Relaxed structures from a DFT study of these cases:
- the reaction Zr* + TMEDA(g) → Zr(TMEDA)* (TMEDA = tetramethylethylenediamine) at a top Zr atom (originally bonded to already come out onto the surface, 6.4 Å from its site, and has 6 F) on fluorinated monoclinic ZrO2(-111), with 18.0 F per nm²
- the reaction Zr(TMEDA)* + 4 F* → Zr vacancy + ZrF4(TMEDA)(g) (TMEDA = tetramethylethylenediamine) at a top Zr atom (originally bonded to already come out onto the surface, 6.4 Å from its site, and has 6 F) on fluorinated monoclinic ZrO2(-111), with 18.0 F per nm²
- the reaction Zr* + 4 F* → Zr vacancy + ZrF4(g) at a top Zr atom (originally bonded to already come out onto the surface, 6.4 Å from its site, and has 6 F) on fluorinated monoclinic ZrO2(-111), with 18.0 F per nm²
- the reaction Zr* + 4 F* + TMEDA(g) → Zr vacancy + ZrF4(TMEDA)(g) (TMEDA = tetramethylethylenediamine) at a top Zr atom (originally bonded to already come out onto the surface, 6.4 Å from its site, and has 6 F) on fluorinated monoclinic ZrO2(-111), with 18.0 F per nm²
- a top Zr atom (originally bonded to already come out onto the surface, 6.4 Å from its site, and has 6 F) carrying 1 TMEDA (TMEDA = tetramethylethylenediamine) on fluorinated monoclinic ZrO2(-111), with 18.0 F per nm²

They can include metastable forms and reference structures, such as a clean host or a free molecule. Learned potentials proposed many of the starting structures, and made any amorphous part.

A slab (C6F48H16N2O48Zr36), relaxed in r2SCAN+rVV10 with the first 48 atoms held:
156
Lattice="11.9703 0 0 -4.9808 11.1149 0 0 0 30" pbc="T T F"
F 9.416 1.998 6.005
F 3.769 5.708 6.004
F -1.879 9.416 6
F 6.556 1.361 6.582
F 0.907 5.067 6.582
F 7.224 8.771 6.582
F 2.499 2.951 6.812
F 8.819 6.657 6.812
F 3.168 10.36 6.813
F -0.054 2.424 6.918
F 6.268 6.127 6.92
F 0.618 9.832 6.919
F 1.662 0.015 7.116
F 7.983 3.722 7.116
F 2.332 7.427 7.116
F 10.669 0.321 7.457
F 5.018 4.027 7.457
F -0.633 7.733 7.457
Zr 9.733 2.516 7.792
Zr 4.082 6.221 7.793
Zr -1.568 9.925 7.79
O 4.276 0.652 7.855
O -1.375 4.358 7.854
O 4.945 8.062 7.856
Zr 6.382 0.217 8.083
Zr 0.73 3.923 8.081
Zr 7.05 7.628 8.082
Zr 3.832 2.529 8.253
Zr -1.818 6.235 8.253
Zr 4.502 9.94 8.254
F 8.421 0.907 8.529
F 2.77 4.612 8.528
F -2.88 8.319 8.529
Zr 0.496 0.382 8.725
Zr 6.815 4.087 8.724
Zr 1.165 7.793 8.724
F 1.828 2.098 8.913
F 8.149 5.802 8.914
F 2.499 9.507 8.915
O 5.924 2.207 8.965
O 0.273 5.912 8.964
O 6.593 9.617 8.966
O -0.662 2.122 9.224
O 5.658 5.827 9.225
O 0.008 9.533 9.225
O 8.57 3.279 9.473
O 2.92 6.984 9.473
O -2.73 10.69 9.473
O 3.826 2.969 10.216
O -1.799 6.613 10.205
O 4.53 10.392 10.179
O 6.606 0.252 10.501
O 0.99 3.92 10.542
O 7.35 7.666 10.498
O 0.24 0.275 10.801
O 6.535 4.009 10.843
O 0.888 7.696 10.845
Zr -0.064 5.696 11.136
Zr 6.234 9.419 11.11
Zr 5.493 2.057 11.165
O 4.924 7.874 11.219
Zr -0.327 2.286 11.329
Zr 6.034 6.081 11.322
O 4.216 0.472 11.369
Zr 0.376 9.781 11.366
O 9.65 1.743 11.521
O -1.356 4.106 11.517
Zr 2.963 7.254 11.535
Zr 8.585 3.575 11.558
O 4.081 5.453 11.558
O -1.585 9.163 11.594
Zr -2.709 10.961 11.554
Zr 8.381 0.164 11.675
Zr -2.87 7.569 11.731
Zr 2.789 3.881 11.82
O 8.101 5.657 12.01
O 2.434 9.347 12.01
O 1.767 1.944 12.098
O 7.248 1.973 12.354
O 1.707 5.67 12.378
O -3.995 9.393 12.396
O -1.148 6.63 12.64
O 5.151 10.295 12.631
O 4.47 2.974 12.764
O -0.355 1.37 13.298
O 6.076 6.424 13.388
O 0.516 10.187 13.44
O 8.583 3.783 13.637
O 3.433 7.627 13.567
O 2.533 0.003 13.759
O 8.149 0.091 13.82
O -3.198 7.374 13.869
O 2.268 3.637 13.98
F 0.895 7.561 13.968
Zr 1.376 1.73 14.18
Zr 7.769 5.547 14.17
Zr 2.282 9.276 14.15
F -0.014 4.999 14.284
Zr 5.327 11.094 14.432
Zr 7.678 2.08 14.533
F 6.33 3.839 14.506
F 5.501 1.46 14.616
Zr -1.13 6.869 14.603
F 6.356 8.867 14.565
Zr -3.426 9.292 14.712
Zr 4.277 3.395 14.838
Zr 1.899 5.702 14.816
O 9.69 1.82 14.872
O 3.99 5.373 14.861
O -1.372 8.83 14.872
Zr 4.908 7.226 15.053
Zr -0.619 10.77 15.205
F -4.615 11.03 15.168
F 4.113 9.441 15.284
F 3.124 1.747 15.508
F -2.494 5.633 15.49
F 0.141 2.404 15.814
F 6.643 6.084 15.783
F 2.704 7.366 15.831
F 1.126 9.627 15.797
F 0.265 6.567 16.082
F 7.501 1.004 16.18
F 8.344 3.329 16.242
F -2.449 10.505 16.205
F 8.165 8.35 16.337
F 1.997 4.568 16.381
F 4.967 3.296 16.633
F 10.344 0.263 16.661
Zr 10.153 2.366 16.809
F 5.056 7.631 16.913
F 4.817 0.274 16.951
H 1.471 1.106 17.463
F -1.409 4.112 17.47
H -4.7 10.976 17.893
H 1.117 3.405 18.023
H 6.955 2.589 18.109
H 7.509 0.374 18.176
C 0.802 0.749 18.239
N -0.161 1.818 18.586
H 4.114 10.889 18.646
N 8.846 1.895 18.765
H 8.023 3.85 18.754
C 8.324 0.504 18.88
C 7.687 2.821 18.877
C 0.636 3.025 18.92
H 1.408 0.499 19.116
H -0.001 3.807 19.32
H 10.827 0.326 19.675
H 1.401 2.755 19.656
C 11.043 1.389 19.776
H 7.959 0.348 19.9
C 9.762 2.176 19.901
H 7.23 2.699 19.865
H 9.967 3.249 19.903
H -0.315 1.512 20.677
H 9.252 1.929 20.84

A slab (C6F48H16N2O48Zr36), relaxed in r2SCAN+rVV10 with the first 48 atoms held:
156
Lattice="11.9703 0 0 -4.9808 11.1149 0 0 0 30" pbc="T T F"
F 9.416 1.998 6.005
F 3.769 5.708 6.004
F -1.879 9.416 6
F 6.556 1.361 6.582
F 0.907 5.067 6.582
F 7.224 8.771 6.582
F 2.499 2.951 6.812
F 8.819 6.657 6.812
F 3.168 10.36 6.813
F -0.054 2.424 6.918
F 6.268 6.127 6.92
F 0.618 9.832 6.919
F 1.662 0.015 7.116
F 7.983 3.722 7.116
F 2.332 7.427 7.116
F 10.669 0.321 7.457
F 5.018 4.027 7.457
F -0.633 7.733 7.457
Zr 9.733 2.516 7.792
Zr 4.082 6.221 7.793
Zr -1.568 9.925 7.79
O 4.276 0.652 7.855
O -1.375 4.358 7.854
O 4.945 8.062 7.856
Zr 6.382 0.217 8.083
Zr 0.73 3.923 8.081
Zr 7.05 7.628 8.082
Zr 3.832 2.529 8.253
Zr -1.818 6.235 8.253
Zr 4.502 9.94 8.254
F 8.421 0.907 8.529
F 2.77 4.612 8.528
F -2.88 8.319 8.529
Zr 0.496 0.382 8.725
Zr 6.815 4.087 8.724
Zr 1.165 7.793 8.724
F 1.828 2.098 8.913
F 8.149 5.802 8.914
F 2.499 9.507 8.915
O 5.924 2.207 8.965
O 0.273 5.912 8.964
O 6.593 9.617 8.966
O -0.662 2.122 9.224
O 5.658 5.827 9.225
O 0.008 9.533 9.225
O 8.57 3.279 9.473
O 2.92 6.984 9.473
O -2.73 10.69 9.473
O 3.828 2.971 10.218
O -1.799 6.616 10.204
O 4.53 10.397 10.178
O 6.606 0.253 10.501
O 0.994 3.918 10.54
O 7.35 7.666 10.497
O 0.24 0.276 10.8
O 6.536 4.011 10.842
O 0.89 7.698 10.846
Zr -0.061 5.698 11.135
Zr 6.232 9.418 11.109
Zr 5.493 2.054 11.162
O 4.923 7.871 11.214
Zr -0.32 2.285 11.329
Zr 6.036 6.08 11.326
O 4.214 0.472 11.359
Zr 0.372 9.783 11.366
O 9.655 1.744 11.531
Zr 8.591 3.582 11.544
O -1.351 4.107 11.511
Zr 2.965 7.248 11.536
O 4.087 5.445 11.572
O -1.586 9.168 11.602
Zr -2.714 10.969 11.563
Zr 8.381 0.166 11.676
Zr -2.87 7.573 11.73
Zr 2.783 3.873 11.825
O 8.105 5.66 12.011
O 2.434 9.35 12.011
O 1.763 1.952 12.108
O 7.253 1.978 12.346
O 1.706 5.665 12.374
O -3.998 9.396 12.392
O -1.143 6.633 12.637
O 5.134 10.285 12.628
O 4.464 2.939 12.774
O -0.338 1.341 13.289
O 6.09 6.44 13.389
O 0.513 10.201 13.44
O 8.593 3.786 13.616
O 3.432 7.618 13.563
O 2.53 0.004 13.767
O 8.145 0.109 13.842
O -3.187 7.381 13.87
O 2.274 3.639 13.999
F 0.9 7.569 13.972
Zr 2.291 9.276 14.141
Zr 1.363 1.737 14.221
Zr 7.78 5.552 14.179
F -0.007 5.008 14.287
Zr 10.319 0 14.413
F 6.321 3.862 14.419
Zr 7.703 2.117 14.506
Zr -1.12 6.877 14.601
F 6.371 8.862 14.558
F 5.606 1.46 14.699
Zr -3.42 9.296 14.718
O 9.72 1.864 14.832
Zr 4.295 3.406 14.829
Zr 1.902 5.699 14.838
O 3.994 5.378 14.869
O -1.359 8.839 14.889
Zr 4.915 7.237 15.047
Zr -0.615 10.777 15.206
F -4.615 11.013 15.174
F 4.123 9.425 15.252
F 3.177 1.736 15.488
F -2.48 5.648 15.491
F 0.132 2.338 15.826
F 6.642 6.076 15.783
F 2.707 7.372 15.834
F 1.166 9.675 15.796
F 0.268 6.575 16.089
F 8.249 3.44 16.151
F -2.445 10.522 16.213
F 7.839 1.112 16.299
F 8.181 8.35 16.343
F 1.993 4.574 16.404
F 10.31 0.193 16.612
F 5.021 3.315 16.613
Zr 9.941 2.252 16.834
F 5.072 7.651 16.906
F 4.84 0.275 16.957
H 1.223 0.869 17.509
F -1.532 3.989 17.456
H 0.979 3.224 17.98
H 6.822 2.674 18.087
H 7.003 10.812 18.058
H 7.242 0.447 18.305
C 0.568 0.592 18.327
N -0.354 1.712 18.621
H 7.923 3.905 18.734
H 3.852 10.91 18.68
N 8.664 1.922 18.811
C 0.49 2.902 18.896
C 7.541 2.894 18.871
C 8.101 0.551 18.958
H 1.188 0.388 19.207
H -0.115 3.726 19.262
H 1.246 2.637 19.643
H 10.581 0.313 19.786
C 10.841 1.371 19.835
H 7.051 2.815 19.847
C 9.592 2.213 19.933
H 9.837 3.276 19.89
H 7.793 0.402 19.999
H -0.506 1.512 20.726
H 9.077 2.023 20.883

A slab (C6F48H16N2O48Zr36), relaxed in r2SCAN+rVV10 with the first 48 atoms held:
156
Lattice="11.9703 0 0 -4.9808 11.1149 0 0 0 30" pbc="T T F"
F 9.416 1.998 6.005
F 3.769 5.708 6.004
F -1.879 9.416 6
F 6.556 1.361 6.582
F 0.907 5.067 6.582
F 7.224 8.771 6.582
F 2.499 2.951 6.812
F 8.819 6.657 6.812
F 3.168 10.36 6.813
F -0.054 2.424 6.918
F 6.268 6.127 6.92
F 0.618 9.832 6.919
F 1.662 0.015 7.116
F 7.983 3.722 7.116
F 2.332 7.427 7.116
F 10.669 0.321 7.457
F 5.018 4.027 7.457
F -0.633 7.733 7.457
Zr 9.733 2.516 7.792
Zr 4.082 6.221 7.793
Zr -1.568 9.925 7.79
O 4.276 0.652 7.855
O -1.375 4.358 7.854
O 4.945 8.062 7.856
Zr 6.382 0.217 8.083
Zr 0.73 3.923 8.081
Zr 7.05 7.628 8.082
Zr 3.832 2.529 8.253
Zr -1.818 6.235 8.253
Zr 4.502 9.94 8.254
F 8.421 0.907 8.529
F 2.77 4.612 8.528
F -2.88 8.319 8.529
Zr 0.496 0.382 8.725
Zr 6.815 4.087 8.724
Zr 1.165 7.793 8.724
F 1.828 2.098 8.913
F 8.149 5.802 8.914
F 2.499 9.507 8.915
O 5.924 2.207 8.965
O 0.273 5.912 8.964
O 6.593 9.617 8.966
O -0.662 2.122 9.224
O 5.658 5.827 9.225
O 0.008 9.533 9.225
O 8.57 3.279 9.473
O 2.92 6.984 9.473
O -2.73 10.69 9.473
O 3.826 2.969 10.215
O -1.8 6.613 10.206
O 4.532 10.39 10.178
O 6.605 0.253 10.501
O 0.988 3.921 10.543
O 7.35 7.665 10.497
O 0.24 0.274 10.8
O 6.535 4.009 10.843
O 0.888 7.697 10.845
Zr -0.066 5.697 11.138
Zr 6.235 9.419 11.11
Zr 5.492 2.059 11.166
O 4.923 7.875 11.221
Zr -0.327 2.286 11.329
Zr 6.031 6.081 11.32
O 4.216 0.472 11.37
Zr 0.376 9.782 11.368
O 9.649 1.745 11.521
O -1.357 4.106 11.521
Zr 2.961 7.256 11.536
Zr 8.584 3.576 11.562
O 4.078 5.454 11.555
O -1.583 9.161 11.594
Zr -2.708 10.958 11.551
Zr 8.382 0.164 11.668
Zr -2.87 7.568 11.732
Zr 2.789 3.883 11.82
O 8.099 5.657 12.01
O 2.432 9.347 12.011
O 1.771 1.941 12.09
O 7.246 1.977 12.356
O 1.705 5.671 12.38
O -3.994 9.39 12.395
O -1.151 6.629 12.643
O 5.158 10.297 12.631
O 4.474 2.982 12.764
O -0.353 1.367 13.293
O 6.068 6.417 13.386
O 0.515 10.193 13.443
O 8.577 3.786 13.647
O 3.424 7.626 13.57
O 8.157 0.092 13.799
O -2.451 11.111 13.759
O -3.201 7.373 13.872
O 2.269 3.637 13.976
F 0.889 7.566 13.965
Zr 1.384 1.724 14.17
Zr 7.761 5.551 14.166
Zr 2.279 9.281 14.155
F -0.016 5.002 14.29
Zr 5.321 11.106 14.428
Zr 7.674 2.067 14.533
F 6.335 3.833 14.531
F 5.489 1.463 14.614
Zr -1.135 6.867 14.609
F 6.356 8.853 14.561
Zr -3.433 9.291 14.715
Zr 4.275 3.399 14.84
Zr 1.899 5.71 14.811
O 9.691 1.836 14.87
O 3.991 5.376 14.861
O -1.382 8.83 14.882
Zr 4.905 7.23 15.056
Zr -0.623 10.768 15.21
F -4.631 11.02 15.172
F 4.114 9.447 15.278
F 3.122 1.749 15.506
F -2.504 5.628 15.498
F 0.158 2.368 15.791
F 6.642 6.089 15.785
F 2.705 7.373 15.834
F 1.106 9.606 15.796
F 7.495 0.911 16.111
F 0.262 6.58 16.082
F -2.466 10.524 16.208
F 8.333 3.275 16.313
F 8.166 8.353 16.344
F 1.995 4.584 16.374
F 4.957 3.293 16.639
F 10.297 0.292 16.675
Zr 10.19 2.389 16.804
F 5.06 7.645 16.914
F 4.813 0.272 16.955
F -1.206 4.124 17.371
H 1.704 2.294 17.639
H 0.806 0.143 17.672
H 6.94 1.846 18.119
H 0.852 3.669 18.349
H 7.887 0.384 18.413
C 1.106 2.622 18.482
H 7.846 3.984 18.474
C 0.288 0.383 18.597
N -0.13 1.804 18.571
H 6.425 10.832 18.691
C 7.661 1.381 18.783
N 8.903 2.197 18.842
C 8.502 3.574 19.237
H 9.37 4.219 19.333
H 0.978 0.224 19.433
H 1.693 2.487 19.398
H 9.781 0.523 19.73
H 7.24 1.317 19.792
C -0.801 2.157 19.84
C 9.77 1.603 19.89
H -0.814 3.246 19.914
H 7.964 3.527 20.19
H -0.215 1.777 20.687
H 9.321 1.784 20.874

A slab (C6F48H16N2O48Zr36), relaxed in r2SCAN+rVV10 with the first 48 atoms held:
156
Lattice="11.9703 0 0 -4.9808 11.1149 0 0 0 30" pbc="T T F"
F 9.416 1.998 6.005
F 3.769 5.708 6.004
F -1.879 9.416 6
F 6.556 1.361 6.582
F 0.907 5.067 6.582
F 7.224 8.771 6.582
F 2.499 2.951 6.812
F 8.819 6.657 6.812
F 3.168 10.36 6.813
F -0.054 2.424 6.918
F 6.268 6.127 6.92
F 0.618 9.832 6.919
F 1.662 0.015 7.116
F 7.983 3.722 7.116
F 2.332 7.427 7.116
F 10.669 0.321 7.457
F 5.018 4.027 7.457
F -0.633 7.733 7.457
Zr 9.733 2.516 7.792
Zr 4.082 6.221 7.793
Zr -1.568 9.925 7.79
O 4.276 0.652 7.855
O -1.375 4.358 7.854
O 4.945 8.062 7.856
Zr 6.382 0.217 8.083
Zr 0.73 3.923 8.081
Zr 7.05 7.628 8.082
Zr 3.832 2.529 8.253
Zr -1.818 6.235 8.253
Zr 4.502 9.94 8.254
F 8.421 0.907 8.529
F 2.77 4.612 8.528
F -2.88 8.319 8.529
Zr 0.496 0.382 8.725
Zr 6.815 4.087 8.724
Zr 1.165 7.793 8.724
F 1.828 2.098 8.913
F 8.149 5.802 8.914
F 2.499 9.507 8.915
O 5.924 2.207 8.965
O 0.273 5.912 8.964
O 6.593 9.617 8.966
O -0.662 2.122 9.224
O 5.658 5.827 9.225
O 0.008 9.533 9.225
O 8.57 3.279 9.473
O 2.92 6.984 9.473
O -2.73 10.69 9.473
O 3.83 2.976 10.211
O -1.8 6.617 10.205
O 4.53 10.394 10.181
O 6.611 0.252 10.5
O 0.989 3.918 10.534
O 7.353 7.662 10.501
O 0.236 0.274 10.808
O 6.539 4.012 10.841
O 0.891 7.704 10.844
Zr -0.06 5.7 11.134
Zr 6.234 9.418 11.118
Zr 5.489 2.051 11.151
O 4.924 7.873 11.217
O 4.215 0.468 11.348
Zr -0.314 2.288 11.337
Zr 6.037 6.081 11.326
Zr 0.375 9.782 11.367
O 9.653 1.745 11.535
Zr 8.596 3.582 11.539
O -1.353 4.109 11.508
Zr 2.964 7.248 11.536
O 4.092 5.445 11.577
O -1.581 9.162 11.6
Zr -2.712 10.965 11.562
Zr 8.388 0.161 11.672
Zr -2.865 7.572 11.734
Zr 2.779 3.875 11.815
O 8.111 5.649 12.02
O 2.438 9.352 12.017
O 1.761 1.949 12.087
O 7.25 1.981 12.34
O 1.706 5.669 12.352
O -3.994 9.387 12.393
O -1.141 6.631 12.642
O 5.15 10.311 12.638
O 4.463 2.926 12.757
O -0.371 1.419 13.334
O 6.102 6.453 13.386
O 0.519 10.209 13.441
O 8.609 3.759 13.634
O 3.434 7.618 13.559
O 8.154 0.13 13.843
O -2.438 11.087 13.757
O -3.18 7.368 13.88
O 2.306 3.662 13.988
F 0.902 7.571 13.979
Zr 2.297 9.272 14.147
Zr 1.41 1.74 14.23
Zr 7.785 5.546 14.173
F 6.31 3.881 14.334
F 0.014 5.021 14.288
Zr 10.345 0.068 14.415
Zr 7.68 2.107 14.463
Zr -1.121 6.863 14.61
F 6.389 8.847 14.56
F 5.631 1.471 14.711
Zr -3.421 9.289 14.727
Zr 4.309 3.431 14.799
O 4.007 5.402 14.868
Zr 1.912 5.705 14.862
O -1.358 8.827 14.906
O 9.64 1.85 15.032
Zr 4.927 7.255 15.036
F 4.137 9.434 15.224
Zr -0.623 10.768 15.197
F -4.623 11.004 15.161
F 3.256 1.72 15.431
F -2.481 5.606 15.5
F 0.49 2.344 15.832
F 6.646 6.06 15.78
F 2.712 7.407 15.831
F 1.164 9.672 15.794
F 0.261 6.584 16.103
F 7.991 3.337 16.209
F -2.469 10.537 16.205
F 7.688 0.956 16.391
F 2.032 4.628 16.438
F 8.199 8.327 16.354
F 10.297 0.115 16.622
F 5.028 3.373 16.593
F 5.092 7.671 16.901
F 4.81 0.249 16.963
Zr 9.421 1.949 17.09
F -1.569 3.524 17.537
H 0.37 0.679 17.997
H 6.104 2.23 17.995
H 7.307 4.274 18.116
H 0.276 2.342 18.6
H 5.801 10.204 18.606
H 6.711 0.756 18.75
C 0.048 1.303 18.829
C 6.621 1.835 18.863
N 10.557 1.144 19.029
N 7.966 2.453 18.973
C 7.793 3.93 19.025
H 8.762 4.419 19.115
H 4.219 10.623 19.241
C 5.285 10.834 19.324
H 0.58 0.992 19.735
H 6.041 2.065 19.764
H 10.474 3.024 19.925
H 7.166 4.184 19.885
C 10.111 2.017 20.136
C 8.604 1.994 20.236
H 5.623 10.589 20.337
H 8.256 0.981 20.439
H 10.56 1.682 21.08
H 8.266 2.621 21.068

A slab (C6F48H16N2O48Zr36), relaxed in r2SCAN+rVV10 with the first 48 atoms held:
156
Lattice="11.9703 0 0 -4.9808 11.1149 0 0 0 30" pbc="T T F"
F 9.416 1.998 6.005
F 3.769 5.708 6.004
F -1.879 9.416 6
F 6.556 1.361 6.582
F 0.907 5.067 6.582
F 7.224 8.771 6.582
F 2.499 2.951 6.812
F 8.819 6.657 6.812
F 3.168 10.36 6.813
F -0.054 2.424 6.918
F 6.268 6.127 6.92
F 0.618 9.832 6.919
F 1.662 0.015 7.116
F 7.983 3.722 7.116
F 2.332 7.427 7.116
F 10.669 0.321 7.457
F 5.018 4.027 7.457
F -0.633 7.733 7.457
Zr 9.733 2.516 7.792
Zr 4.082 6.221 7.793
Zr -1.568 9.925 7.79
O 4.276 0.652 7.855
O -1.375 4.358 7.854
O 4.945 8.062 7.856
Zr 6.382 0.217 8.083
Zr 0.73 3.923 8.081
Zr 7.05 7.628 8.082
Zr 3.832 2.529 8.253
Zr -1.818 6.235 8.253
Zr 4.502 9.94 8.254
F 8.421 0.907 8.529
F 2.77 4.612 8.528
F -2.88 8.319 8.529
Zr 0.496 0.382 8.725
Zr 6.815 4.087 8.724
Zr 1.165 7.793 8.724
F 1.828 2.098 8.913
F 8.149 5.802 8.914
F 2.499 9.507 8.915
O 5.924 2.207 8.965
O 0.273 5.912 8.964
O 6.593 9.617 8.966
O -0.662 2.122 9.224
O 5.658 5.827 9.225
O 0.008 9.533 9.225
O 8.57 3.279 9.473
O 2.92 6.984 9.473
O -2.73 10.69 9.473
O 3.831 2.954 10.22
O -1.81 6.632 10.204
O 4.53 10.394 10.186
O 6.651 0.267 10.535
O 7.341 7.629 10.528
O 1.009 3.922 10.552
O 0.231 0.303 10.822
O 6.548 4.001 10.822
O 0.886 7.695 10.842
Zr -0.071 5.728 11.15
Zr 6.225 9.421 11.121
Zr 5.52 2.048 11.163
O 4.923 7.869 11.247
O 4.241 0.459 11.312
Zr -0.273 2.352 11.282
Zr 6.027 6.067 11.35
O -1.388 4.151 11.368
Zr 0.385 9.779 11.353
Zr 8.612 3.556 11.482
Zr -2.689 10.949 11.538
O 9.732 1.757 11.57
O 4.08 5.437 11.581
Zr 2.959 7.25 11.551
O -1.585 9.138 11.575
Zr 8.426 0.169 11.729
Zr -2.876 7.565 11.767
Zr 2.796 3.867 11.857
O 2.434 9.337 12.001
O 1.75 1.869 12.129
O 8.076 5.568 12.105
O 7.349 2.017 12.375
O 1.698 5.672 12.369
O -3.994 9.385 12.356
O 4.503 2.932 12.731
O -1.178 6.628 12.665
O 5.192 10.349 12.653
F -0.247 2.534 13.378
O 6.031 6.418 13.422
O 0.456 10.107 13.42
O 3.427 7.645 13.594
F 8.917 3.755 13.671
O -2.3 11.106 13.675
O 8.096 0.014 13.848
O -3.257 7.42 13.893
O 2.341 3.664 13.982
F 0.847 7.517 14.008
Zr 2.195 9.233 14.146
Zr 1.484 1.673 14.238
Zr 7.662 5.516 14.219
F -0.074 5.024 14.314
O 0.211 0.055 14.432
O 6.55 3.789 14.442
F 5.612 1.358 14.592
Zr 7.723 2.044 14.616
Zr -1.205 6.915 14.643
F 6.208 8.81 14.613
Zr -3.551 9.414 14.641
Zr 5.211 10.831 14.608
Zr 4.53 3.432 14.788
O 9.791 1.653 14.89
Zr 1.833 5.602 14.877
O 3.985 5.346 14.969
O -1.474 8.872 15.003
Zr 4.816 7.184 15.149
Zr -0.675 10.765 15.177
F 3.278 1.791 15.378
F 9.406 5.62 15.479
F 3.948 9.369 15.467
F 6.648 6.204 15.836
F 1.089 9.65 15.803
F 0.312 2.279 15.929
F 2.628 7.275 15.859
F -2.694 10.794 16.033
F 0.147 6.577 16.129
F 7.518 0.944 16.218
F 8.53 3.231 16.241
F 7.995 8.626 16.341
F 1.849 4.541 16.461
F 5.079 3.195 16.626
F 10.528 0.132 16.742
Zr 10.335 2.26 16.817
F 4.641 0.189 16.981
F 4.942 7.577 17.016
F -1.276 4.03 17.431
H 1.677 1.136 17.662
H -4.483 10.966 17.985
H 7.065 2.465 18.062
H 7.655 0.244 18.155
H 1.209 3.402 18.177
C 0.967 0.747 18.383
N -0.049 1.782 18.68
H 8.113 3.741 18.711
H 4.253 10.791 18.69
N 8.955 1.796 18.757
C 7.783 2.711 18.837
C 8.446 0.4 18.879
C 0.688 3.015 19.049
H 1.513 0.497 19.299
H 0.007 3.783 19.402
H 10.928 0.261 19.719
C 11.122 1.327 19.838
H 7.311 2.594 19.818
H 1.413 2.774 19.834
H 8.048 0.258 19.89
C 9.829 2.094 19.921
H 10.017 3.17 19.927
H -0.269 1.452 20.761
H 9.291 1.843 20.843

A slab (C6F48H16N2O48Zr36), relaxed in r2SCAN+rVV10 with the first 48 atoms held:
156
Lattice="11.9703 0 0 -4.9808 11.1149 0 0 0 30" pbc="T T F"
F 9.416 1.998 6.005
F 3.769 5.708 6.004
F -1.879 9.416 6
F 6.556 1.361 6.582
F 0.907 5.067 6.582
F 7.224 8.771 6.582
F 2.499 2.951 6.812
F 8.819 6.657 6.812
F 3.168 10.36 6.813
F -0.054 2.424 6.918
F 6.268 6.127 6.92
F 0.618 9.832 6.919
F 1.662 0.015 7.116
F 7.983 3.722 7.116
F 2.332 7.427 7.116
F 10.669 0.321 7.457
F 5.018 4.027 7.457
F -0.633 7.733 7.457
Zr 9.733 2.516 7.792
Zr 4.082 6.221 7.793
Zr -1.568 9.925 7.79
O 4.276 0.652 7.855
O -1.375 4.358 7.854
O 4.945 8.062 7.856
Zr 6.382 0.217 8.083
Zr 0.73 3.923 8.081
Zr 7.05 7.628 8.082
Zr 3.832 2.529 8.253
Zr -1.818 6.235 8.253
Zr 4.502 9.94 8.254
F 8.421 0.907 8.529
F 2.77 4.612 8.528
F -2.88 8.319 8.529
Zr 0.496 0.382 8.725
Zr 6.815 4.087 8.724
Zr 1.165 7.793 8.724
F 1.828 2.098 8.913
F 8.149 5.802 8.914
F 2.499 9.507 8.915
O 5.924 2.207 8.965
O 0.273 5.912 8.964
O 6.593 9.617 8.966
O -0.662 2.122 9.224
O 5.658 5.827 9.225
O 0.008 9.533 9.225
O 8.57 3.279 9.473
O 2.92 6.984 9.473
O -2.73 10.69 9.473
O 3.831 2.954 10.22
O -1.81 6.632 10.204
O 4.53 10.394 10.187
O 6.652 0.267 10.535
O 7.34 7.629 10.528
O 1.01 3.923 10.554
O 0.231 0.303 10.822
O 6.548 4.001 10.822
O 0.887 7.695 10.842
Zr 6.225 9.421 11.121
Zr 5.521 2.048 11.163
Zr -0.072 5.728 11.15
O 4.922 7.87 11.247
O 4.241 0.458 11.311
Zr -0.272 2.353 11.282
Zr 6.027 6.067 11.349
O -1.388 4.152 11.367
Zr 0.385 9.779 11.353
Zr 8.612 3.557 11.482
Zr -2.688 10.95 11.537
O 9.733 1.757 11.571
O 4.08 5.437 11.58
Zr 2.959 7.25 11.551
O -1.584 9.138 11.576
Zr 8.427 0.169 11.729
Zr -2.876 7.565 11.767
Zr 2.796 3.865 11.857
O 2.435 9.337 12.001
O 1.75 1.869 12.128
O 8.076 5.568 12.104
O 7.349 2.017 12.375
O 1.698 5.672 12.373
O -3.993 9.386 12.356
O 4.504 2.93 12.731
O -1.179 6.628 12.666
O 5.191 10.348 12.653
F -0.243 2.539 13.379
O 6.031 6.42 13.422
O 0.456 10.11 13.42
O 3.422 7.64 13.596
F 8.917 3.757 13.669
O -2.3 11.107 13.674
O 8.096 0.015 13.849
O -3.258 7.422 13.892
O 2.344 3.664 13.98
F 0.846 7.521 14.007
Zr 2.195 9.235 14.146
Zr 1.486 1.674 14.239
Zr 7.662 5.518 14.219
F -0.074 5.027 14.318
O 0.21 0.057 14.428
O 6.55 3.79 14.44
F 5.616 1.359 14.597
Zr 7.724 2.045 14.616
Zr -1.206 6.917 14.645
F 6.208 8.812 14.615
Zr -3.553 9.416 14.64
Zr 5.211 10.833 14.608
Zr 4.531 3.434 14.788
O 9.793 1.656 14.887
Zr 1.837 5.609 14.864
O 3.988 5.347 14.968
O -1.476 8.875 15.003
Zr 4.816 7.185 15.15
Zr -0.676 10.767 15.177
F 3.28 1.792 15.378
F 9.404 5.623 15.481
F 3.948 9.368 15.464
F 6.647 6.204 15.836
F 1.09 9.654 15.802
F 0.316 2.273 15.934
F 2.629 7.276 15.861
F -2.7 10.8 16.031
F 0.144 6.588 16.13
F 7.529 0.947 16.223
F 8.532 3.236 16.236
F 7.998 8.625 16.341
F 1.846 4.547 16.449
F 5.08 3.197 16.627
F 10.521 0.135 16.742
Zr 10.335 2.264 16.815
F 4.635 0.185 16.983
F 4.944 7.58 17.017
F -1.269 4.035 17.42
H 1.645 1.073 17.67
H -4.537 10.938 18.043
H 7.064 2.485 18.051
H 1.234 3.365 18.136
H 7.665 0.269 18.176
C 0.936 0.721 18.41
N -0.055 1.785 18.687
H 8.103 3.775 18.687
H 4.264 10.831 18.724
N 8.955 1.835 18.759
C 7.779 2.745 18.825
C 8.453 0.439 18.901
C 0.712 3.011 19.02
H 1.487 0.487 19.327
H 0.048 3.802 19.357
H 10.913 0.312 19.785
H 7.305 2.638 19.806
H 1.436 2.775 19.806
H 8.052 0.309 19.912
C 11.115 1.381 19.862
C 9.827 2.158 19.918
H 10.022 3.232 19.896
H -0.274 1.537 20.779
H 9.284 1.936 20.845
